Relaxed structures from a DFT study of atomic O adsorbed on bare TiC(100)

They can include metastable forms and reference structures, such as a clean host or a free molecule. Learned potentials proposed many of the starting structures, and made any amorphous part.

A slab (C52OTi52), relaxed in rev-vdW-DF2 with the first 52 atoms held:
105
Lattice="11.0101 0 0 0 11.0101 0 0 0 23.988" pbc="T T F"
C 0 0 4.997
Ti 2.117 0.424 4.997
C 4.235 0.847 4.997
Ti 6.352 1.27 4.997
C 8.469 1.694 4.997
Ti 10.587 2.117 4.997
C 1.694 2.541 4.997
Ti 3.811 2.965 4.997
C 5.928 3.387 4.997
Ti 8.046 3.811 4.997
C 10.163 4.235 4.997
Ti 1.27 4.658 4.997
C 3.387 5.082 4.997
Ti 5.505 5.505 4.997
C 7.622 5.928 4.997
Ti 9.74 6.352 4.997
C 0.847 6.776 4.997
Ti 2.965 7.199 4.997
C 5.082 7.622 4.997
Ti 7.199 8.046 4.997
C 9.316 8.469 4.997
Ti 0.424 8.893 4.997
C 2.541 9.316 4.997
Ti 4.658 9.74 4.997
C 6.776 10.163 4.997
Ti 8.893 10.587 4.997
Ti 0 0 7.156
C 2.117 0.424 7.156
Ti 4.235 0.847 7.156
C 6.352 1.27 7.156
Ti 8.469 1.694 7.156
C 10.587 2.117 7.156
Ti 1.694 2.541 7.156
C 3.811 2.965 7.156
Ti 5.928 3.387 7.156
C 8.046 3.811 7.156
Ti 10.163 4.235 7.156
C 1.27 4.658 7.156
Ti 3.387 5.082 7.156
C 5.505 5.505 7.156
Ti 7.622 5.928 7.156
C 9.74 6.352 7.156
Ti 0.847 6.776 7.156
C 2.965 7.199 7.156
Ti 5.082 7.622 7.156
C 7.199 8.046 7.156
Ti 9.316 8.469 7.156
C 0.424 8.893 7.156
Ti 2.541 9.316 7.156
C 4.658 9.74 7.156
Ti 6.776 10.163 7.156
C 8.893 10.587 7.156
C 11.007 -0.001 9.314
Ti 2.116 0.424 9.292
C 4.231 0.845 9.321
Ti 6.35 1.267 9.305
C 8.476 1.696 9.306
Ti 10.585 2.117 9.287
C 1.695 2.539 9.313
Ti 3.81 2.962 9.288
C 5.928 3.393 9.306
Ti 8.051 3.815 9.28
C 10.165 4.234 9.31
Ti 1.27 4.658 9.285
C 3.387 5.076 9.313
Ti 5.508 5.496 9.281
C 7.623 5.928 9.311
Ti 9.741 6.351 9.286
C 0.843 6.773 9.311
Ti 2.964 7.197 9.292
C 5.08 7.627 9.324
Ti 7.199 8.046 9.29
C 9.315 8.469 9.314
Ti 0.415 8.892 9.28
C 2.543 9.317 9.323
Ti 4.669 9.757 9.294
C 6.775 10.16 9.32
Ti 8.891 10.586 9.286
Ti 10.999 0 11.392
Ti 4.221 0.882 11.433
C 6.408 1.351 11.446
Ti 8.475 1.707 11.381
Ti 1.687 2.539 11.39
Ti 5.942 3.393 11.38
Ti 10.164 4.234 11.388
Ti 3.38 5.068 11.39
Ti 7.629 5.924 11.389
Ti 0.839 6.764 11.389
Ti 5.087 7.554 11.381
Ti 9.313 8.463 11.388
Ti 2.472 9.296 11.381
Ti 6.815 10.165 11.431
C 2.113 0.426 11.504
C 10.594 2.126 11.494
C 3.809 2.961 11.5
C 8.054 3.826 11.501
C 1.27 4.657 11.505
C 5.51 5.506 11.504
C 9.74 6.353 11.496
C 2.951 7.182 11.488
C 7.203 8.047 11.505
C 0.415 8.891 11.511
C 8.892 10.584 11.506
C 4.616 9.679 11.671
O 5.129 10.445 12.665

A slab (C52OTi52), relaxed in vdW-DF2 with the first 52 atoms held:
105
Lattice="11.2415 0 0 0 11.2415 0 0 0 24.492" pbc="T T F"
C 0 0 5.103
Ti 2.161 0.433 5.103
C 4.324 0.864 5.103
Ti 6.485 1.297 5.103
C 8.647 1.73 5.103
Ti 10.809 2.161 5.103
C 1.73 2.594 5.103
Ti 3.891 3.027 5.103
C 6.053 3.459 5.103
Ti 8.215 3.891 5.103
C 10.376 4.324 5.103
Ti 1.297 4.755 5.103
C 3.459 5.188 5.103
Ti 5.621 5.621 5.103
C 7.782 6.053 5.103
Ti 9.945 6.485 5.103
C 0.864 6.918 5.103
Ti 3.027 7.351 5.103
C 5.188 7.782 5.103
Ti 7.351 8.215 5.103
C 9.512 8.647 5.103
Ti 0.433 9.079 5.103
C 2.594 9.512 5.103
Ti 4.755 9.945 5.103
C 6.918 10.376 5.103
Ti 9.079 10.809 5.103
Ti 0 0 7.307
C 2.161 0.433 7.307
Ti 4.324 0.864 7.307
C 6.485 1.297 7.307
Ti 8.647 1.73 7.307
C 10.809 2.161 7.307
Ti 1.73 2.594 7.307
C 3.891 3.027 7.307
Ti 6.053 3.459 7.307
C 8.215 3.891 7.307
Ti 10.376 4.324 7.307
C 1.297 4.755 7.307
Ti 3.459 5.188 7.307
C 5.621 5.621 7.307
Ti 7.782 6.053 7.307
C 9.945 6.485 7.307
Ti 0.864 6.918 7.307
C 3.027 7.351 7.307
Ti 5.188 7.782 7.307
C 7.351 8.215 7.307
Ti 9.512 8.647 7.307
C 0.433 9.079 7.307
Ti 2.594 9.512 7.307
C 4.755 9.945 7.307
Ti 6.918 10.376 7.307
C 9.079 10.809 7.307
Ti 2.162 0.432 9.486
C 4.32 0.859 9.524
Ti 6.483 1.293 9.508
C 8.655 1.732 9.503
Ti 10.806 2.161 9.479
C 1.73 2.592 9.51
Ti 3.889 3.024 9.479
C 6.052 3.467 9.503
Ti 8.221 3.897 9.469
C 10.377 4.323 9.506
Ti 1.296 4.755 9.474
C 3.458 5.181 9.51
Ti 5.624 5.61 9.471
C 7.783 6.052 9.508
Ti 9.947 6.485 9.478
C 0.861 6.914 9.507
Ti 3.027 7.349 9.487
C 5.187 7.788 9.525
Ti 7.349 8.217 9.485
C 9.512 8.647 9.512
Ti 0.423 9.079 9.469
C 2.598 9.512 9.525
Ti 4.767 9.962 9.471
C 6.915 10.373 9.523
Ti 9.078 10.808 9.476
C 11.238 11.24 9.513
Ti 11.228 0.002 11.624
Ti 8.652 1.747 11.611
Ti 1.715 2.593 11.62
Ti 6.071 3.466 11.611
Ti 10.376 4.323 11.618
Ti 3.446 5.171 11.621
Ti 7.792 6.048 11.62
Ti 0.857 6.901 11.619
Ti 5.193 7.702 11.618
Ti 9.514 8.636 11.62
Ti 2.514 9.486 11.617
C 2.155 0.438 11.736
Ti 4.295 0.919 11.675
C 6.547 1.389 11.669
C 10.816 2.172 11.722
C 3.888 3.019 11.733
C 8.226 3.91 11.73
C 1.298 4.755 11.734
C 5.626 5.625 11.735
C 9.946 6.487 11.723
C 3.011 7.329 11.711
C 7.358 8.218 11.736
C 0.427 9.079 11.744
Ti 6.981 10.373 11.674
C 9.076 10.806 11.74
C 4.7 9.864 11.957
O 5.234 10.658 12.915

A slab (C52OTi52), relaxed in RPBE with the first 52 atoms held:
105
Lattice="11.1137 0 0 0 11.1137 0 0 0 24.2136" pbc="T T F"
C 0 0 5.045
Ti 2.137 0.428 5.045
C 4.275 0.855 5.045
Ti 6.412 1.282 5.045
C 8.548 1.71 5.045
Ti 10.686 2.137 5.045
C 1.71 2.565 5.045
Ti 3.847 2.992 5.045
C 5.984 3.419 5.045
Ti 8.122 3.847 5.045
C 10.258 4.275 5.045
Ti 1.282 4.702 5.045
C 3.419 5.129 5.045
Ti 5.557 5.557 5.045
C 7.694 5.984 5.045
Ti 9.832 6.412 5.045
C 0.855 6.839 5.045
Ti 2.992 7.267 5.045
C 5.129 7.694 5.045
Ti 7.267 8.122 5.045
C 9.404 8.548 5.045
Ti 0.428 8.976 5.045
C 2.565 9.404 5.045
Ti 4.702 9.832 5.045
C 6.839 10.258 5.045
Ti 8.976 10.686 5.045
Ti 0 0 7.224
C 2.137 0.428 7.224
Ti 4.275 0.855 7.224
C 6.412 1.282 7.224
Ti 8.548 1.71 7.224
C 10.686 2.137 7.224
Ti 1.71 2.565 7.224
C 3.847 2.992 7.224
Ti 5.984 3.419 7.224
C 8.122 3.847 7.224
Ti 10.258 4.275 7.224
C 1.282 4.702 7.224
Ti 3.419 5.129 7.224
C 5.557 5.557 7.224
Ti 7.694 5.984 7.224
C 9.832 6.412 7.224
Ti 0.855 6.839 7.224
C 2.992 7.267 7.224
Ti 5.129 7.694 7.224
C 7.267 8.122 7.224
Ti 9.404 8.548 7.224
C 0.428 8.976 7.224
Ti 2.565 9.404 7.224
C 4.702 9.832 7.224
Ti 6.839 10.258 7.224
C 8.976 10.686 7.224
Ti 2.136 0.427 9.379
C 4.271 0.851 9.411
Ti 6.41 1.279 9.395
C 8.555 1.712 9.393
Ti 10.684 2.137 9.373
C 1.711 2.562 9.4
Ti 3.845 2.99 9.374
C 5.984 3.426 9.394
Ti 8.127 3.851 9.365
C 10.26 4.274 9.397
Ti 1.282 4.701 9.37
C 3.418 5.123 9.4
Ti 5.56 5.547 9.367
C 7.695 5.983 9.398
Ti 9.833 6.411 9.373
C 0.851 6.836 9.398
Ti 2.992 7.265 9.38
C 5.128 7.699 9.413
Ti 7.266 8.122 9.377
C 9.403 8.549 9.401
Ti 0.418 8.975 9.366
C 2.568 9.404 9.413
Ti 4.713 9.849 9.373
C 6.838 10.255 9.411
Ti 8.975 10.686 9.372
C 11.11 11.112 9.402
Ti 11.102 0.001 11.495
Ti 4.256 0.897 11.539
Ti 8.555 1.725 11.483
Ti 1.7 2.563 11.492
Ti 6 3.425 11.483
Ti 10.259 4.274 11.491
Ti 3.409 5.114 11.493
Ti 7.702 5.979 11.492
Ti 0.846 6.825 11.492
Ti 5.135 7.62 11.487
Ti 9.401 8.541 11.491
Ti 2.49 9.381 11.487
Ti 6.887 10.259 11.537
C 2.131 0.429 11.618
C 6.467 1.364 11.558
C 10.692 2.146 11.607
C 3.844 2.987 11.613
C 8.13 3.862 11.614
C 1.282 4.7 11.618
C 5.562 5.559 11.618
C 9.832 6.412 11.609
C 2.978 7.248 11.6
C 7.272 8.122 11.619
C 0.42 8.975 11.625
C 8.974 10.683 11.619
C 4.657 9.766 11.82
O 5.172 10.535 12.805
